Relaxed structures: amorphous Pb50Bi15Ba10Te25 oxide

A learned potential made each cell by melting and quenching, and DFT then relaxed it at 0 K.

A cell of the glass, with its volume free (Ba4Bi6O56Pb21Te11), relaxed in r2SCAN+rVV10:
98
Lattice="12.5655 0 0 0 12.5655 0 0 0 12.5655" pbc="T T T"
O 6.166 1.311 0.119
Te 0.585 3.431 0.129
O 1.852 6.052 0.055
O 0.967 1.593 0.303
Pb 12.356 7.615 0.331
Pb 10.168 1.491 0.45
O 1.223 9.758 0.388
Pb 6.594 3.574 0.736
Te 7.08 12.326 0.655
O 9.067 3.453 0.785
O 10.841 5.735 0.823
O 10.514 9.328 0.885
O 3.864 4.168 0.974
Te 3.276 5.938 1.255
O 3.524 10.141 1.621
O 11.637 11.789 1.701
O 8.314 0.617 1.809
O 6.005 11.593 1.971
O 11.362 2.286 2.143
Te 10.266 10.595 2.215
O 0.755 7.918 2.426
Bi 1.569 9.899 2.55
Pb 10.47 4.425 2.574
Pb 0.487 0.941 2.733
O 6 2.647 2.693
Te 7.096 6.313 2.734
O 2.393 5.51 2.86
Pb 5.072 9.236 2.884
O 8.149 4.873 3.292
O 5.389 5.765 3.304
Pb 4.547 0.089 3.587
Pb 4.288 3.705 3.636
O 11.165 9.694 3.605
Pb 7.847 2.101 3.744
O 2.925 8.507 3.889
O 7.613 7.467 4.097
Bi 1.429 7.055 4.313
O 4.792 10.671 4.476
Pb 8.174 11.576 4.748
O 12.502 12.091 4.723
O 6.47 0.593 4.762
O 0.994 1.999 5.015
Pb 9.595 6.736 5.292
O 2.626 12.319 5.362
O 0.615 8.899 5.587
Pb 11.138 2.658 5.654
Bi 11.655 10.348 5.656
O 5.151 4.192 5.841
Pb 6.816 9.153 5.919
O 3.052 6.116 5.997
Te 1.033 0.388 6.135
Ba 3.08 9.916 6.193
O 0.102 4.374 6.391
Te 4.899 5.97 6.37
Bi 2.114 3.577 6.495
O 9.004 8.566 6.485
Pb 7.988 3.724 6.748
O 8.075 6.007 6.844
O 7.359 11.253 6.897
O 11.987 1.065 6.989
Pb 5.639 0.229 7.058
O 0.814 11.313 7.134
O 1.992 1.451 7.444
O 10.123 3.706 7.372
O 10.948 6.83 7.51
O 7.385 1.342 8.051
O 4.629 5.624 8.21
Bi 11.79 5.027 8.285
Bi 8.928 7.463 8.305
Pb 8.89 11.962 8.35
O 4.759 10.318 8.448
O 6.836 8.492 8.526
O 1.733 3.871 8.553
Ba 0.09 8.743 8.563
O 7.109 3.835 8.826
O 9.818 9.593 8.99
Pb 0.5 2.011 9.207
O 0.723 6.468 9.273
O 5.069 1.399 9.402
Te 2.97 11.719 9.479
Te 6.033 9.728 9.69
Te 6.742 2.143 9.779
O 7.252 11.133 9.81
Pb 6.08 5.48 9.922
O 1.877 10.245 9.903
Pb 2.481 5.462 9.999
O 1.844 0.468 10.292
O 5.664 3.509 10.912
O 11.607 9.177 10.915
Te 9.8 9.657 10.916
O 1.642 3.534 11.149
O 3.922 11.513 11.11
O 10.026 11.482 11.126
O 11.542 3.283 11.688
Pb 9.846 4.817 11.747
Ba 0.059 11.623 11.735
Ba 3.687 1.824 11.75
Pb 3.206 9.412 12.052

A cell of the glass, with its volume free (Ba5Bi6O55Pb21Te10), relaxed in r2SCAN+rVV10:
97
Lattice="12.4571 0 0 0 12.4571 0 0 0 12.4571" pbc="T T T"
O 0.981 1.882 0.063
Pb 9.127 7.559 0.138
O 5.582 8.669 0.105
O 3.827 3.761 0.735
O 10.53 12.363 0.774
Te 5.741 4.126 1.127
O 10.489 9.278 1.071
Pb 2.899 1.557 1.342
O 3.151 10.373 1.443
Bi 9.814 4.593 1.588
Pb 11.73 1.566 1.907
O 7.822 4.146 2.033
Pb 1.002 10.663 2.03
O 5.732 2.494 2.132
O 9.71 6.671 2.177
Pb 3.663 8.394 2.281
Pb 4.987 11.602 2.341
Pb 9.403 10.839 2.363
O 1.052 0.38 2.647
Bi 2.429 4.92 2.574
Pb 7.855 1.89 2.738
Pb 11.484 8.015 2.666
O 1.922 2.91 2.88
O 10.466 0.156 3.599
O 5.061 9.658 3.604
O 4.08 4.912 3.839
O 2.087 8.968 3.849
O 6.912 12.142 3.799
O 3.511 12.215 3.886
O 10.399 9.455 3.957
O 1.093 5.707 4.105
Pb 1.86 1.204 4.57
Pb 7.375 8.789 4.606
O 7.29 2.415 4.828
Bi 5.162 3.13 4.856
Pb 11.574 5.18 4.897
O 10.639 2.459 5.205
Pb 3.636 10.426 5.172
Te 10.613 0.603 5.419
Pb 1.662 7.49 5.486
O 6.251 4.854 5.584
Bi 4.955 6.541 5.564
O 12.392 0.159 5.702
O 11.833 7.414 5.669
Te 7.104 12.269 5.653
O 7.851 10.541 5.959
Pb 8.542 3.819 6.105
Bi 10.852 9.278 6.067
O 9.09 7.907 6.234
O 5.378 11.839 6.221
O 6.267 8.046 6.385
O 0.07 4.669 6.871
O 4.779 2.892 6.963
O 0.645 9.271 7.185
O 4.279 5.906 7.426
Te 1.436 10.849 7.849
O 8.329 2.652 7.929
Te 12.356 3.129 7.991
Pb 3.742 1.295 8.102
Te 8.491 7.962 8.059
O 3.07 10.17 8.433
Ba 5.709 10.229 8.44
Pb 5.598 4.328 8.455
O 10.118 8.823 8.515
O 8.974 6.239 8.558
Ba 11.749 6.637 8.636
Pb 8.12 0.617 8.688
O 1.604 3.119 8.726
Pb 3.032 7.115 8.869
O 5.708 0.505 9.038
O 11.374 4.034 9.281
O 0.64 10.876 9.536
O 4.363 2.782 9.751
O 4.654 8.315 9.794
Ba 8.877 3.951 10.237
O 4.055 5.631 10.228
O 9.937 0.195 10.545
O 7.528 9.508 10.507
O 1.113 6.222 10.567
O 7.659 1.547 10.66
O 2.761 0.474 10.813
Pb 2.673 3.989 10.855
Pb 5.813 6.906 10.903
Bi 5.494 1.364 11.007
Te 0.921 0.615 11.088
Ba 11.046 10.269 11.055
O 11.245 7.589 11.22
Ba 2.986 10.103 11.242
O 5.468 11.222 11.313
O 6.359 3.523 11.938
Te 9.078 0.747 12.117
Te 0.278 6.841 12.11
Te 6.733 10.094 12.09
O 9.631 5.413 12.176
O 0.771 11.554 12.19
O 9.762 2.461 12.383
O 1.259 8.383 12.424

A cell of the glass, with its volume free (Ba4Bi6O56Pb21Te11), relaxed in r2SCAN+rVV10:
98
Lattice="12.3806 0 0 0 12.3806 0 0 0 12.3806" pbc="T T T"
O 6.011 6.68 0.218
Te 3.606 0.171 0.343
Pb 5.407 9.435 0.323
Bi 9.912 8.626 0.535
Te 8.092 5.112 0.672
Pb 6.823 1.479 0.893
Pb 2.402 3.612 0.897
O 9.383 3.737 0.903
O 11.98 2.378 1.024
O 8.545 12.359 1.002
O 12.169 5.208 1.159
Te 4.53 6.201 1.213
O 9.218 6.53 1.217
O 3.766 7.944 1.17
O 11.702 8.508 1.593
O 4.147 10.781 1.611
O 3.941 1.046 2.019
O 6.803 9.114 2.017
O 7.236 4.818 2.299
Pb 1.833 9.142 2.545
O 1.383 6.852 2.557
Ba 9.947 1.911 2.776
Pb 8.22 10.956 2.781
Bi 11.681 6.496 2.924
O 6.522 12.335 2.938
O 1.696 11.83 3.089
Te 1.511 1.3 3.289
Bi 4.569 11.753 3.456
Te 6.11 8.096 3.555
O 10.674 4.332 3.663
O 12.145 1.105 4.01
Pb 11.739 11.194 4.021
Pb 8.568 4.954 4.149
O 5.196 9.625 4.171
O 8.183 2.866 4.568
O 7.653 8.279 4.552
O 1.889 8.774 4.727
O 9.594 12.156 4.661
O 2.553 1.448 4.829
Pb 2.472 6.542 4.826
O 5.245 4.434 5.063
O 0.085 6.264 5.05
Pb 6.186 2.252 5.259
Pb 12.083 4.098 5.371
O 5.174 7.227 5.548
O 0.07 11.133 6.015
Te 5.978 5.659 6.272
Ba 9.426 7.446 6.404
Bi 2.282 11.685 6.44
Pb 0.587 8.701 6.541
O 9.001 9.983 6.495
Te 9.181 11.836 6.489
O 7.37 12.276 6.472
Ba 6.186 9.802 6.628
Pb 2.87 2.864 6.825
O 10.429 4.57 6.831
Pb 9.123 2.697 7.028
O 2.366 7.321 7.016
O 6.918 3.321 7.154
O 4.359 11.598 7.421
O 1.664 1.006 7.594
O 4.84 5.338 7.758
O 1.42 4.485 7.951
O 1.642 10.303 8.006
O 7.22 7.584 8.052
Pb 11.893 0.065 8.47
O 10.479 7.138 8.589
O 4.354 2.162 8.669
Bi 2.54 6.173 8.711
Pb 11.674 4.532 8.799
O 11.214 2.221 9.008
Bi 5.145 0.178 9.09
Pb 6.032 3.69 9.145
O 8.721 3.228 9.298
O 6.007 9.807 9.336
Pb 11.638 8.805 9.503
O 9.546 0.214 9.572
O 1.026 7.406 9.625
Te 6.444 8.03 9.698
Pb 2.869 9.899 9.744
Pb 2.066 1.821 10
O 3.336 12.117 10.14
Pb 9.332 6.356 10.208
Te 9.581 1.945 10.382
O 8.066 8.258 10.637
O 0.313 0.129 10.762
O 7.766 1.375 11.057
Pb 8.287 11.488 11.232
O 10.867 7.589 11.342
O 1.116 9.882 11.457
O 0.986 3.945 11.551
O 10.768 10.605 11.769
O 3.332 1.988 11.983
O 5.397 0.052 12.14
O 3.43 5.464 12.25
Ba 1.136 7.116 12.203
Te 0.098 11.296 12.17
Te 11.593 3.85 12.355

A cell of the glass, with its volume free (Ba4Bi8O58Pb22Te10), relaxed in r2SCAN+rVV10:
102
Lattice="12.5626 0 0 0 12.5626 0 0 0 12.5626" pbc="T T T"
O 9.266 9.063 0.242
Pb 1.718 3.05 0.267
O 1.918 11.235 0.352
O 6.452 1.217 0.47
Ba 10.243 1.612 0.544
Pb 4.357 0.492 0.59
O 7.543 5.477 0.601
O 9.32 11.807 0.622
Te 6.943 3.1 0.657
Te 8.062 10.451 0.657
Te 2.82 9.674 0.784
Ba 11.772 10.481 0.8
O 1.345 8.511 0.864
Pb 11.153 6.964 1.58
O 4.713 5.854 1.734
Bi 2.384 6.123 1.795
O 8.275 2.739 1.964
O 12.462 2.409 2.121
Pb 7.683 6.84 2.356
O 0.247 5.993 2.602
O 11.565 12.462 2.622
Te 0.65 0.747 2.717
O 2.36 4.197 2.848
O 9.664 5.994 2.879
O 11.505 8.774 2.87
O 4.593 12.06 2.862
Pb 5.019 4.171 3.112
Pb 8.973 4.014 3.738
O 7.073 5.137 3.741
O 1.648 10.396 3.745
Pb 0.296 4.115 3.795
Bi 3.869 1.221 4.132
Bi 0.654 8.555 4.095
Pb 3.992 10.253 4.116
Pb 7.137 12.402 4.096
O 0.781 1.217 4.522
Pb 10.15 10.549 4.485
O 5.862 1.513 4.695
O 4.636 5.107 5.126
Bi 10.809 1.559 5.28
Pb 2.59 5.809 5.437
Pb 5.952 6.866 5.407
O 11.982 9.599 5.515
O 3.542 12.086 5.518
O 8.822 0.648 5.599
O 6.004 11.169 5.667
O 11.318 12.115 5.703
Pb 9.645 6.352 6.146
O 3.637 2.35 6.165
O 3.91 7.716 6.272
Bi 0.689 11.283 6.306
O 9.279 4.161 6.42
O 9.045 10.351 6.42
O 1.379 3.906 6.458
Ba 6.367 3.161 6.738
O 11.806 6.356 6.776
O 1.538 8.89 6.782
Te 1.998 2.15 7.08
O 6.709 5.737 7.117
Te 4.752 12.211 7.079
Pb 7.034 9.719 7.152
O 11.153 1.953 7.293
Bi 9.238 12.284 7.575
O 2.391 6.183 7.709
Pb 11.734 8.551 7.75
Te 2.838 8.049 7.866
O 4.489 10.556 7.882
O 3.055 0.272 7.986
O 8.237 1.843 8.109
O 8.767 7.294 8.136
Pb 0.401 5.109 8.195
O 12.385 10.959 8.213
Bi 9.724 3.276 8.32
O 7.326 11.588 8.336
O 2.348 2.806 8.804
Te 7.249 6.455 8.899
O 5.364 2.632 9.166
O 1.046 7.95 9.174
O 8.041 4.795 9.321
Te 12.005 1.189 10.148
Te 4.302 3.859 10.052
Pb 1.025 10.542 10.074
Pb 2.809 0.672 10.179
Ba 7.176 0.861 10.344
O 10.153 1.315 10.3
Pb 5.246 10.131 10.34
O 10.908 6.873 10.382
Pb 9.556 8.709 10.352
O 7.995 7.057 10.762
O 4.706 12.198 10.964
Bi 0.283 7.314 11.095
O 12.077 9.283 11.098
O 12.218 12.232 11.231
O 3.642 2.619 11.327
O 5.62 4.5 11.262
Pb 9.217 5.246 11.404
O 12.368 2.496 11.478
O 7.245 10.731 11.569
O 3.5 9.197 11.664
O 8.167 2.919 11.827
Pb 5.697 6.479 12.29
O 1.879 5.205 12.546

A cell of the glass, with its volume free (Ba4Bi6O56Pb21Te11), relaxed in r2SCAN+rVV10:
98
Lattice="12.5958 0 0 0 12.5958 0 0 0 12.5958" pbc="T T T"
Pb 10.312 1.885 0.243
Pb 7.879 5.038 0.243
Pb 1.267 3.198 0.298
O 3.438 2.621 0.383
Bi 2.568 7.24 0.422
Pb 5.86 8.752 0.488
O 10.837 4.568 0.719
O 10.805 7.414 0.66
O 9.089 9.989 0.71
O 5.426 4.269 0.824
O 7.629 7.339 0.836
O 7.996 2.334 0.984
Te 0.581 12.219 1.194
Te 11.908 5.968 1.36
Te 9.032 11.711 1.419
O 7.135 11.961 1.42
O 1.074 1.334 1.775
O 5.433 1.496 1.862
Te 4.488 3.108 2.004
O 4.588 7.29 2.069
O 0.75 4.194 2.244
Pb 9.21 8.252 2.219
O 11.856 11.935 2.467
O 11.289 6.108 3.114
Te 5.9 6.422 3.074
Pb 7.598 1.949 3.237
O 8.681 11.09 3.355
O 6.069 3.561 3.483
Pb 6.345 10.601 3.547
Ba 11.928 2.297 3.581
O 6.722 7.962 3.833
O 9.457 3.237 4.048
Pb 1.676 5.171 4.03
Pb 2.9 9.458 3.988
Pb 3.435 0.425 4.16
Bi 9.063 5.246 4.27
O 4.823 6.049 4.587
Pb 10.583 11.359 4.734
O 2.86 3.429 4.849
O 5.467 12.258 4.829
O 10.568 9.207 5.008
O 2.471 11.231 5.204
O 0.236 4.013 5.321
Bi 11.984 7.632 5.26
O 1.004 1.259 5.354
O 1.447 8.511 5.353
Pb 5.499 4.101 5.641
O 4.247 8.966 5.697
O 7.575 5.121 5.815
O 7.142 10.278 5.773
O 10.379 5.805 5.889
Pb 6.235 8.157 6.105
Bi 7.534 12.379 6.092
O 3.594 1.332 6.304
Te 2.06 2.456 6.283
O 9.442 11.73 6.816
Pb 2.822 7.529 6.871
Pb 0.826 10.777 6.879
Bi 11.727 4.624 7.034
O 0.493 6.224 7.093
Ba 4.24 11.305 7.138
O 11.838 8.535 7.317
O 7.52 2.464 7.479
Ba 9.278 9.197 7.514
Pb 8.346 4.788 7.956
O 6.455 0.044 8.111
O 2.148 9.254 8.096
O 5.893 9.667 8.431
O 6.134 5.02 8.506
O 2.052 12.196 8.473
Te 6.144 1.9 8.591
O 10.93 6.248 8.684
Te 12.368 7.464 8.806
O 7.808 7.101 8.942
O 11.934 12.3 9.107
Ba 9.489 0.428 9.457
Te 6.059 6.654 9.511
O 8.388 10.545 9.552
Te 0.938 0.029 9.943
O 11.261 8.649 9.911
Te 6.598 10.391 9.983
O 7.075 1.836 10.183
Pb 2.922 9.51 10.276
O 10.287 2.561 10.797
Pb 11.095 4.596 10.844
O 1.173 10.948 10.797
O 6.684 8.726 10.887
O 9.148 5.501 11.019
Pb 9.086 7.752 11.124
O 6.282 5.822 11.181
Pb 4.314 4.244 11.42
O 1.399 8.272 11.456
Pb 12.117 9.495 11.81
O 4.148 7.872 11.858
O 8.787 0.098 12.101
O 12.143 0.118 12.299
O 2.554 5.295 12.269
Bi 6.755 0.984 12.546

A cell of the glass, with its volume free (Ba4Bi6O56Pb21Te11), relaxed in r2SCAN+rVV10:
98
Lattice="12.7045 0 0 0 12.7045 0 0 0 12.7045" pbc="T T T"
O 4.296 7.899 0.093
Pb 2.222 7.042 0.288
O 10.473 9.996 0.277
Te 6.295 11.729 0.374
Te 11.919 8.796 0.537
Pb 10.133 4.745 0.569
O 10.82 7.311 0.798
O 1.698 2.944 1.046
O 7.985 12.253 0.967
Te 3.546 3.312 1.182
Ba 8.283 8.301 1.182
O 9.123 2.636 1.321
O 3.29 5.19 1.42
O 6.438 4.142 1.712
O 6.056 6.729 1.841
Pb 10.136 11.652 1.874
O 5.582 11.061 1.96
Bi 7.18 2.209 2.098
O 2.096 8.348 2.157
O 8.605 5.685 2.371
O 11.248 4.637 2.516
Ba 4.539 8.736 2.681
O 9.025 10.08 2.932
O 3.677 2.869 2.98
Te 6.896 5.621 3.134
O 11.666 9.495 3.063
Ba 1.216 4.475 3.449
Pb 10.335 2.849 3.562
Pb 10.564 6.36 3.774
O 0.183 6.761 3.941
O 7.309 7.428 3.936
Bi 0.993 8.675 3.937
O 8.038 2.562 3.958
Bi 6.719 11.595 4.135
Pb 3.107 0.749 4.184
O 5.389 0.515 4.26
Te 10.354 9.721 4.457
O 10.546 11.596 4.464
O 5.562 10.029 4.994
O 1.736 2.518 5.061
O 3.336 8.18 5.098
O 2.704 10.935 5.067
O 10.292 4.466 5.255
Pb 9.652 0.562 5.716
Pb 6.406 7.865 5.857
O 11.874 9.637 5.854
Ba 6.318 2.08 6.124
O 7.634 12.277 6.126
O 1.444 5.267 6.207
Te 3.565 9.807 6.244
O 8.048 9.217 6.329
O 4.134 4.49 6.542
O 3.682 1.304 6.691
O 6.936 4.688 6.761
Pb 12.342 6.515 6.848
Bi 2.32 3.228 6.884
Pb 3.025 6.615 6.908
Bi 0.39 11.011 6.92
O 1.861 9.239 7.099
Bi 9.408 4.519 7.205
O 11.318 0.029 7.319
O 9.077 2.424 7.454
Te 9.345 8.47 7.741
Pb 6.951 10.851 7.689
Te 5.607 4.911 8.043
O 3.296 11.468 7.955
Te 11.984 1.663 8.075
O 11.326 4.971 8.219
O 5.719 0.307 8.389
Te 3.854 0.479 8.412
O 7.823 7.544 8.441
O 9.16 10.254 8.397
O 0.994 1.146 8.507
O 5.317 3.095 8.523
O 0.733 6.923 8.842
O 12.565 10.152 8.775
Pb 8.834 0.945 9.132
O 10.269 8.14 9.492
Pb 1.54 8.886 9.522
O 11.066 1.399 9.697
O 6.784 4.845 9.697
Te 2.656 4.855 10.008
Pb 11.808 6.142 10.205
Pb 10.805 10.273 10.179
Pb 8.392 6.348 10.302
Pb 6.132 2.902 10.694
O 3.336 6.439 10.704
O 8.379 2.282 10.789
O 0.999 4.666 10.916
Pb 5.322 8.711 10.99
O 3.534 3.628 11.093
O 12.343 8.638 11.389
O 6.942 7.358 11.614
Pb 0.721 2.475 11.713
Pb 9.975 1.455 12.21
O 6.717 10.086 12.309
O 11.466 3.072 12.439
Pb 5.428 5.798 12.59
